Relaxed structures from a DFT study of the aqueous cleavage of the Si-O bond of Si(OH)3-OCH3 (a cluster model of deposited SiO2) by HF with H3O⁺; 3 further explicit waters, its parts already together

They can include metastable forms and fragments. Learned potentials proposed many of the starting structures.

The reactants' complex (1 C, 1 F, 16 H, 8 O and 1 Si atoms, charge +1, singlet), relaxed in B3LYP-D4 in a continuum of water:
27
pbc="F F F"
C 0.429 2.718 0.924
O 0.611 1.651 -0.03
Si -0.319 1.418 -1.368
O 0.501 0.34 -2.306
O -1.764 0.764 -1.049
O -0.504 2.881 -2.052
F 2.247 -2.249 -0.071
O -0.647 -1.306 2.471
O 1.551 -0.416 1.33
O -1.681 -1.768 -0.036
O 0.374 -2.238 -1.569
H 0.57 3.691 0.432
H 1.185 2.59 1.71
H -0.575 2.668 1.37
H -2.468 -2.335 -0.042
H -1.816 -0.155 -0.683
H -1.116 3.002 -2.794
H 1.395 0.564 -2.612
H -1.131 -0.646 2.996
H -0.518 -2.064 3.065
H 0.43 -1.332 -1.986
H 1.888 -1.217 0.709
H 0.733 -0.742 1.821
H 1.246 0.347 0.751
H -1.4 -1.682 0.908
H 1.227 -2.294 -0.912
H -0.447 -2.189 -0.977

The products' complex (1 C, 1 F, 16 H, 8 O and 1 Si atoms, charge +1, singlet), relaxed in B3LYP-D4 in a continuum of water:
27
pbc="F F F"
C 2.772 1.27 0.476
O 1.57 0.495 0.378
Si -0.698 -1.408 -1.679
O -0.768 -2.023 -0.171
O -2.07 -0.615 -2.016
O 0.655 -0.554 -1.936
F -0.673 -2.625 -2.73
O -1.942 2.03 -1.302
O -2.002 -0.507 1.778
O 1.484 -2.052 1.329
O -0.708 1.528 0.968
H 3.621 0.709 0.057
H 2.98 1.529 1.526
H 2.62 2.189 -0.104
H 1.663 -0.368 0.852
H -2.111 0.344 -1.784
H 1.071 -0.099 -1.158
H 0.07 -2.151 0.346
H -1.718 -1.157 1.093
H -2.781 2.504 -1.178
H -1.443 2.553 -1.952
H -1.266 0.734 1.336
H -2.962 -0.416 1.674
H 2.219 -2.634 1.075
H 1.332 -2.224 2.272
H 0.224 1.157 0.753
H -1.143 1.791 0.096

An intermediate (1 C, 1 F, 16 H, 8 O and 1 Si atoms, charge +1, singlet), relaxed in B3LYP-D4 in a continuum of water:
27
pbc="F F F"
C 1.039 -1.135 1.47
O -0.006 -0.5 0.704
Si -1.449 -1.387 -0.235
O -1.707 0.153 -0.851
O -0.236 -2.296 -0.925
O -2.143 -1.829 1.196
F -2.682 -2.091 -1.127
O 1.765 -0.803 -2.128
O 0.379 1.339 -1.924
O 1.292 2.832 -0.076
O -0.454 1.841 1.814
H 0.64 -1.514 2.423
H 1.824 -0.391 1.658
H 1.44 -1.961 0.874
H -2.496 0.236 -1.408
H -0.545 -2.998 -1.519
H 0.773 1.971 -1.206
H 1.18 3.78 -0.248
H -1.718 -1.541 2.016
H 2.563 -0.797 -1.575
H 1.143 -1.427 -1.683
H 1.013 0.532 -2.029
H -0.468 0.95 -1.532
H -0.241 0.384 1.117
H 0.689 2.62 0.675
H -0.227 1.863 2.758
H -1.366 2.171 1.759
